Relaxed structures: P-3m1 Sb2Te(0001) on Fm-3m Cu(111)

7 cells of Sb2Te(0001) on 21 of Cu(111), with [41-50] along [4-51]; the film is strained by +1.3% and +1.3% in the plane and −1.8% along its normal. The learned potential PET-MAD placed the film on the substrate, for up to three pairs of terminations. DFT then relaxed up to 6 Å on each side of the interface, with the rest of the substrate held and the rest of the film rigid, and the same atoms of each slab alone.

The interface (126 Cu, 42 Sb and 21 Te atoms), relaxed in r2SCAN+rVV10:
189
Lattice="-3.7859 10.929 0 -7.5718 -8.7432 0 0 0 40.32" pbc="T T F"
Cu -7.571 -5.834 6.549
Cu -8.833 -3.648 6.549
Cu -6.309 -3.648 6.549
Cu -3.785 -3.648 6.549
Cu -7.571 -1.462 6.549
Cu -5.047 -1.462 6.549
Cu -2.523 -1.462 6.549
Cu -8.833 0.724 6.549
Cu -6.309 0.724 6.549
Cu -3.785 0.724 6.549
Cu -1.261 0.724 6.549
Cu -10.095 2.91 6.549
Cu -7.571 2.91 6.549
Cu -5.047 2.91 6.549
Cu -2.523 2.909 6.549
Cu -8.833 5.095 6.549
Cu -6.309 5.095 6.549
Cu -3.785 5.095 6.549
Cu -5.047 7.281 6.549
Cu -2.523 7.281 6.549
Cu -3.785 9.467 6.549
Cu -7.572 -7.291 8.576
Cu -6.31 -5.106 8.576
Cu -7.572 -2.92 8.576
Cu -5.048 -2.92 8.576
Cu -8.834 -0.734 8.576
Cu -6.31 -0.734 8.576
Cu -3.786 -0.734 8.576
Cu -1.262 -0.734 8.576
Cu -10.096 1.452 8.576
Cu -7.572 1.452 8.576
Cu -5.048 1.452 8.576
Cu -2.524 1.452 8.576
Cu -8.834 3.638 8.576
Cu -6.31 3.638 8.576
Cu -3.786 3.638 8.576
Cu -1.262 3.638 8.576
Cu -7.572 5.824 8.576
Cu -5.048 5.824 8.576
Cu -2.524 5.824 8.576
Cu -6.31 8.009 8.576
Cu -3.786 8.009 8.576
Cu -6.305 -6.555 10.609
Cu -7.567 -4.369 10.609
Cu -5.043 -4.369 10.609
Cu -8.829 -2.184 10.609
Cu -6.305 -2.184 10.609
Cu -3.781 -2.184 10.609
Cu -10.091 0.002 10.609
Cu -7.567 0.002 10.609
Cu -5.043 0.002 10.609
Cu -2.519 0.002 10.609
Cu -11.353 2.188 10.609
Cu -8.829 2.188 10.609
Cu -6.305 2.188 10.609
Cu -3.781 2.188 10.609
Cu -1.257 2.188 10.609
Cu -7.567 4.374 10.609
Cu -5.043 4.374 10.609
Cu -2.519 4.374 10.609
Cu -6.305 6.559 10.609
Cu -3.781 6.56 10.609
Cu -5.043 8.745 10.609
Cu -2.525 2.918 12.65
Cu -3.79 9.476 12.647
Cu -7.572 -5.824 12.671
Cu -5.055 -5.821 12.651
Cu -8.839 -3.639 12.665
Cu -6.315 -3.635 12.672
Cu -3.796 -3.636 12.668
Cu -10.095 -1.455 12.668
Cu -7.579 -1.456 12.654
Cu -5.047 -1.458 12.656
Cu -2.527 -1.45 12.654
Cu -8.837 0.735 12.664
Cu -6.315 0.737 12.654
Cu -3.791 0.734 12.663
Cu -1.264 0.741 12.669
Cu -10.107 2.92 12.662
Cu -7.574 2.918 12.658
Cu -5.054 2.919 12.662
Cu -6.314 5.105 12.658
Cu -3.788 5.112 12.658
Cu -5.054 7.291 12.653
Cu -7.572 -7.276 14.738
Cu -6.299 -5.099 14.723
Cu -7.582 -2.898 14.721
Cu -5.055 -2.905 14.733
Cu -2.529 -2.904 14.697
Cu -8.827 -0.727 14.714
Cu -6.314 -0.725 14.675
Cu -3.789 -0.737 14.71
Cu -1.259 -0.721 14.689
Cu -10.114 1.463 14.707
Cu -7.565 1.462 14.711
Cu -5.052 1.468 14.711
Cu -2.529 1.478 14.713
Cu -6.319 3.647 14.713
Cu -3.783 3.65 14.681
Cu -1.271 3.64 14.713
Cu -8.843 3.656 14.683
Cu -7.583 5.828 14.703
Cu -5.044 5.84 14.705
Cu -2.522 5.833 14.725
Cu -3.792 8.023 14.691
Cu -7.566 -4.36 16.7
Cu -10.092 0.025 16.723
Cu -5.031 0.014 16.715
Cu -2.543 0.004 16.699
Cu -8.833 2.172 16.691
Cu -5.058 4.393 16.71
Cu -6.293 6.551 16.705
Cu -5.047 8.755 16.742
Cu -6.303 -6.558 16.792
Cu -5.044 -4.357 16.789
Cu -8.847 -2.179 16.795
Cu -6.309 -2.168 16.77
Cu -3.783 -2.192 16.786
Cu -7.568 0.009 16.76
Cu -0.01 0.01 16.783
Cu -6.306 2.194 16.776
Cu -3.786 2.196 16.761
Cu -1.255 2.185 16.795
Cu -7.576 4.375 16.764
Cu -2.528 4.376 16.768
Cu -3.784 6.566 16.757
Sb -3.398 -3.828 19.03
Sb -6.088 -0.455 19.032
Sb -4.399 3.558 19.038
Sb -2.777 7.627 19.028
Sb -1.637 0.209 19.054
Sb -8.739 3.065 19.054
Sb -7.68 -4.52 19.161
Sb -5.31 -5.406 20.643
Sb -8.031 -2.009 20.637
Sb -3.691 -1.338 20.579
Sb -10.685 1.423 20.593
Sb -6.41 2.055 20.59
Sb -2.072 2.66 20.647
Sb -4.796 6.101 20.559
Sb -7.325 -6.996 22.779
Sb -5.689 -2.928 22.785
Sb -8.399 0.509 22.795
Sb -4.081 1.13 22.794
Sb -6.772 4.56 22.79
Sb -2.456 5.196 22.78
Sb -5.157 8.62 22.772
Sb -7.678 -4.49 24.308
Sb -3.351 -3.865 24.308
Sb -6.055 -0.431 24.308
Sb -1.729 0.194 24.308
Sb -8.76 3.004 24.308
Sb -4.433 3.629 24.308
Sb -2.81 7.688 24.308
Te -5.334 -5.426 26.798
Te -8.038 -1.991 26.798
Te -3.711 -1.367 26.798
Te -10.742 1.444 26.798
Te -6.416 2.068 26.798
Te -2.089 2.693 26.798
Te -4.793 6.127 26.798
Sb -7.317 -6.987 28.459
Sb -5.695 -2.928 28.459
Sb -8.399 0.507 28.459
Sb -4.072 1.131 28.459
Sb -6.776 4.566 28.459
Sb -2.45 5.191 28.459
Sb -5.154 8.626 28.459
Te -7.68 -4.488 30.353
Te -3.353 -3.863 30.353
Te -6.057 -0.429 30.353
Te -1.73 0.196 30.353
Te -8.761 3.006 30.353
Te -4.435 3.631 30.353
Te -2.812 7.69 30.353
Sb -5.337 -5.42 32.293
Sb -8.042 -1.986 32.293
Sb -3.715 -1.361 32.293
Sb -10.746 1.449 32.293
Sb -6.419 2.074 32.293
Sb -2.092 2.698 32.293
Sb -4.797 6.133 32.293
Te -7.319 -6.987 33.946
Te -5.697 -2.927 33.946
Te -8.401 0.508 33.946
Te -4.074 1.132 33.946
Te -6.778 4.567 33.946
Te -2.451 5.191 33.946
Te -5.156 8.626 33.946

The strained slab of P-3m1 Sb2Te(0001) alone (42 Sb and 21 Te atoms), relaxed in r2SCAN+rVV10:
63
Lattice="-3.7859 10.929 0 -7.5718 -8.7432 0 0 0 28" pbc="T T F"
Sb -7.665 -4.506 6.506
Sb -6.043 -0.447 6.505
Sb -1.716 0.177 6.505
Sb -8.747 2.988 6.506
Sb -4.421 3.612 6.506
Sb -7.125 7.047 6.505
Sb -2.798 7.672 6.506
Sb -5.32 -5.445 8.012
Sb -8.024 -2.01 8.011
Sb -3.698 -1.386 8.011
Sb -10.729 1.425 8.012
Sb -6.402 2.048 8.011
Sb -2.075 2.673 8.011
Sb -4.78 6.108 8.011
Sb -7.317 -7 10.319
Sb -5.695 -2.941 10.319
Sb -8.399 0.494 10.319
Sb -4.072 1.118 10.319
Sb -6.776 4.553 10.319
Sb -2.45 5.178 10.319
Sb -5.154 8.613 10.319
Sb -7.674 -4.505 11.81
Sb -6.051 -0.446 11.81
Sb -1.725 0.179 11.81
Sb -8.756 2.989 11.81
Sb -4.429 3.614 11.81
Sb -7.133 7.049 11.81
Sb -2.806 7.673 11.81
Te -5.33 -5.441 14.301
Te -8.034 -2.006 14.301
Te -3.707 -1.382 14.301
Te -10.738 1.428 14.301
Te -6.412 2.053 14.301
Te -2.085 2.677 14.301
Te -4.789 6.112 14.301
Sb -7.313 -7.002 15.962
Sb -5.691 -2.943 15.962
Sb -8.395 0.492 15.962
Sb -4.068 1.116 15.962
Sb -6.772 4.551 15.962
Sb -2.446 5.176 15.962
Sb -5.15 8.61 15.962
Te -7.676 -4.503 17.856
Te -6.053 -0.444 17.856
Te -1.726 0.181 17.856
Te -8.758 2.991 17.856
Te -4.431 3.616 17.856
Te -7.135 7.051 17.856
Te -2.808 7.675 17.856
Sb -5.333 -5.436 19.796
Sb -8.038 -2.001 19.796
Sb -3.711 -1.376 19.796
Sb -10.742 1.434 19.796
Sb -6.415 2.059 19.796
Sb -2.088 2.683 19.796
Sb -4.793 6.118 19.796
Te -7.315 -7.002 21.449
Te -5.692 -2.942 21.449
Te -8.397 0.492 21.449
Te -4.07 1.117 21.449
Te -6.774 4.552 21.449
Te -2.447 5.176 21.449
Te -5.152 8.611 21.449

The interface (126 Cu, 42 Sb and 21 Te atoms), relaxed in r2SCAN+rVV10:
189
Lattice="-3.7859 10.929 0 -7.5718 -8.7432 0 0 0 40.96" pbc="T T F"
Cu -7.571 -5.834 6.795
Cu -8.833 -3.648 6.795
Cu -6.309 -3.648 6.795
Cu -3.785 -3.648 6.795
Cu -7.571 -1.462 6.795
Cu -5.047 -1.462 6.795
Cu -2.523 -1.462 6.795
Cu -8.833 0.724 6.795
Cu -6.309 0.724 6.795
Cu -3.785 0.724 6.795
Cu -1.261 0.724 6.795
Cu -10.095 2.91 6.795
Cu -7.571 2.91 6.795
Cu -5.047 2.91 6.795
Cu -2.523 2.909 6.795
Cu -8.833 5.095 6.795
Cu -6.309 5.095 6.795
Cu -3.785 5.095 6.795
Cu -5.047 7.281 6.795
Cu -2.523 7.281 6.795
Cu -3.785 9.467 6.795
Cu -7.572 -7.291 8.822
Cu -6.31 -5.106 8.822
Cu -7.572 -2.92 8.822
Cu -5.048 -2.92 8.822
Cu -8.834 -0.734 8.822
Cu -6.31 -0.734 8.822
Cu -3.786 -0.734 8.822
Cu -1.262 -0.734 8.822
Cu -10.096 1.452 8.822
Cu -7.572 1.452 8.822
Cu -5.048 1.452 8.822
Cu -2.524 1.452 8.822
Cu -8.834 3.638 8.822
Cu -6.31 3.638 8.822
Cu -3.786 3.638 8.822
Cu -1.262 3.638 8.822
Cu -7.572 5.824 8.822
Cu -5.048 5.824 8.822
Cu -2.524 5.824 8.822
Cu -6.31 8.009 8.822
Cu -3.786 8.009 8.822
Cu -6.305 -6.555 10.855
Cu -7.567 -4.369 10.855
Cu -5.043 -4.369 10.855
Cu -8.829 -2.184 10.855
Cu -6.305 -2.184 10.855
Cu -3.781 -2.184 10.855
Cu -10.091 0.002 10.855
Cu -7.567 0.002 10.855
Cu -5.043 0.002 10.855
Cu -2.519 0.002 10.855
Cu -11.353 2.188 10.855
Cu -8.829 2.188 10.855
Cu -6.305 2.188 10.855
Cu -3.781 2.188 10.855
Cu -1.257 2.188 10.855
Cu -7.567 4.374 10.855
Cu -5.043 4.374 10.855
Cu -2.519 4.374 10.855
Cu -6.305 6.559 10.855
Cu -3.781 6.56 10.855
Cu -5.043 8.745 10.855
Cu -7.572 -5.822 12.9
Cu -5.05 -5.818 12.914
Cu -8.836 -3.63 12.905
Cu -6.316 -3.639 12.916
Cu -3.793 -3.633 12.915
Cu -7.572 -1.453 12.914
Cu -5.054 -1.454 12.902
Cu -2.526 -1.453 12.903
Cu -8.838 0.734 12.896
Cu -6.315 0.737 12.906
Cu -3.791 0.737 12.903
Cu -1.267 0.737 12.906
Cu -10.099 2.927 12.913
Cu -7.581 2.923 12.904
Cu -5.051 2.92 12.903
Cu -2.529 2.922 12.903
Cu -6.317 5.111 12.899
Cu -3.791 5.109 12.904
Cu -5.058 7.293 12.912
Cu -2.53 7.293 12.897
Cu -3.789 9.482 12.898
Cu -8.832 -5.09 14.93
Cu -8.838 -0.721 14.939
Cu -3.791 -0.722 14.933
Cu -10.095 1.467 14.94
Cu -7.584 1.472 14.949
Cu -2.525 1.473 14.95
Cu -6.315 3.656 14.93
Cu -3.79 8.026 14.935
Cu -7.578 -7.268 14.959
Cu -6.319 -5.101 14.971
Cu -7.572 -2.909 14.975
Cu -5.057 -2.896 14.968
Cu -2.53 -2.904 14.971
Cu -6.301 -0.723 14.958
Cu -1.261 -0.731 14.952
Cu -5.048 1.461 14.956
Cu -8.833 3.656 14.968
Cu -3.793 3.651 14.952
Cu -7.565 5.837 14.967
Cu -5.058 5.832 14.954
Cu -2.518 5.845 14.953
Cu -7.57 0.04 16.948
Cu -2.498 0.021 16.946
Cu -6.304 -6.552 17.021
Cu -7.575 -4.36 17.012
Cu -5.048 -4.362 16.966
Cu -8.827 -2.169 17.012
Cu -6.316 -2.172 17.03
Cu -3.784 -2.166 17.003
Cu -10.095 0.013 16.971
Cu -5.042 0.011 17.013
Cu -0.018 0.002 16.964
Cu -8.835 2.198 17.003
Cu -6.31 2.177 16.957
Cu -3.786 2.194 16.988
Cu -1.261 2.205 17.003
Cu -7.563 4.382 17.01
Cu -5.045 4.387 16.994
Cu -2.543 4.397 16.954
Cu -6.305 6.578 17.018
Cu -3.766 6.554 16.955
Cu -5.048 8.753 17.008
Te -7.691 -0.963 19.294
Te -3.462 -0.19 19.302
Te -10.288 2.652 19.272
Te -6.024 3.3 19.279
Te -1.665 3.784 19.288
Te -4.519 7.346 19.285
Te -4.957 -4.253 19.459
Sb -3.705 2.285 21.038
Sb -6.911 -5.861 21.114
Sb -9.685 -2.44 21.056
Sb -5.351 -1.784 21.137
Sb -1.003 -1.11 21.07
Sb -8.004 1.622 21.065
Sb -6.387 5.741 21.107
Te -10.021 0.118 22.911
Te -7.337 -3.326 22.959
Te -2.962 -2.681 22.955
Te -5.702 0.755 22.974
Te -1.387 1.347 22.971
Te -8.387 4.145 22.956
Te -4.054 4.797 22.987
Sb -4.973 -4.266 24.906
Sb -7.677 -0.831 24.906
Sb -3.35 -0.207 24.906
Sb -10.381 2.604 24.906
Sb -6.054 3.228 24.906
Sb -1.728 3.853 24.906
Sb -4.432 7.288 24.906
Te -6.956 -5.826 26.568
Te -9.66 -2.391 26.568
Te -5.333 -1.767 26.568
Te -1.007 -1.142 26.568
Te -8.038 1.668 26.568
Te -3.711 2.292 26.568
Te -6.415 5.727 26.568
Sb -7.315 -3.329 29.058
Sb -2.988 -2.704 29.058
Sb -10.019 0.106 29.058
Sb -5.693 0.731 29.058
Sb -1.366 1.355 29.058
Sb -8.397 4.166 29.058
Sb -4.07 4.79 29.058
Sb -4.971 -4.269 30.544
Sb -7.676 -0.834 30.544
Sb -3.349 -0.21 30.544
Sb -10.38 2.6 30.544
Sb -6.053 3.225 30.544
Sb -1.726 3.849 30.544
Sb -4.431 7.284 30.544
Sb -6.959 -5.817 32.823
Sb -9.663 -2.383 32.823
Sb -5.336 -1.758 32.823
Sb -1.009 -1.134 32.823
Sb -8.04 1.677 32.823
Sb -3.713 2.301 32.823
Sb -6.418 5.736 32.823
Sb -7.316 -3.322 34.313
Sb -2.989 -2.698 34.313
Sb -10.02 0.113 34.313
Sb -5.693 0.737 34.313
Sb -1.367 1.362 34.313
Sb -8.397 4.172 34.313
Sb -4.071 4.797 34.313

The strained slab of P-3m1 Sb2Te(0001) alone (42 Sb and 21 Te atoms), relaxed in r2SCAN+rVV10:
63
Lattice="-3.7859 10.929 0 -7.5718 -8.7432 0 0 0 28" pbc="T T F"
Te -4.968 -4.249 6.531
Te -7.672 -0.814 6.531
Te -3.346 -0.19 6.531
Te -10.377 2.621 6.531
Te -6.05 3.245 6.531
Te -1.723 3.87 6.531
Te -4.427 7.305 6.531
Sb -6.937 -5.814 8.173
Sb -9.641 -2.38 8.173
Sb -5.314 -1.755 8.173
Sb -0.988 -1.131 8.173
Sb -8.019 1.68 8.173
Sb -3.692 2.304 8.173
Sb -6.396 5.739 8.173
Te -7.308 -3.313 10.116
Te -2.981 -2.689 10.116
Te -10.012 0.122 10.116
Te -5.686 0.746 10.116
Te -1.359 1.371 10.116
Te -8.39 4.181 10.116
Te -4.063 4.805 10.116
Sb -4.96 -4.256 12.039
Sb -7.665 -0.821 12.039
Sb -3.338 -0.197 12.039
Sb -10.369 2.614 12.039
Sb -6.042 3.238 12.039
Sb -1.715 3.863 12.039
Sb -4.42 7.298 12.039
Te -6.944 -5.816 13.701
Te -9.648 -2.381 13.701
Te -5.321 -1.757 13.701
Te -0.994 -1.133 13.701
Te -8.025 1.678 13.701
Te -3.699 2.302 13.701
Te -6.403 5.737 13.701
Sb -7.303 -3.319 16.191
Sb -2.976 -2.694 16.191
Sb -10.007 0.116 16.191
Sb -5.68 0.741 16.191
Sb -1.354 1.365 16.191
Sb -8.385 4.176 16.191
Sb -4.058 4.8 16.191
Sb -4.959 -4.259 17.677
Sb -7.663 -0.825 17.677
Sb -3.337 -0.2 17.677
Sb -10.368 2.61 17.677
Sb -6.041 3.235 17.677
Sb -1.714 3.859 17.677
Sb -4.418 7.294 17.677
Sb -6.946 -5.808 19.956
Sb -9.651 -2.373 19.956
Sb -5.324 -1.748 19.956
Sb -0.997 -1.124 19.956
Sb -8.028 1.687 19.956
Sb -3.701 2.311 19.956
Sb -6.406 5.746 19.956
Sb -7.304 -3.312 21.445
Sb -2.977 -2.688 21.445
Sb -10.008 0.123 21.445
Sb -5.681 0.747 21.445
Sb -1.354 1.372 21.445
Sb -8.385 4.182 21.445
Sb -4.058 4.806 21.445
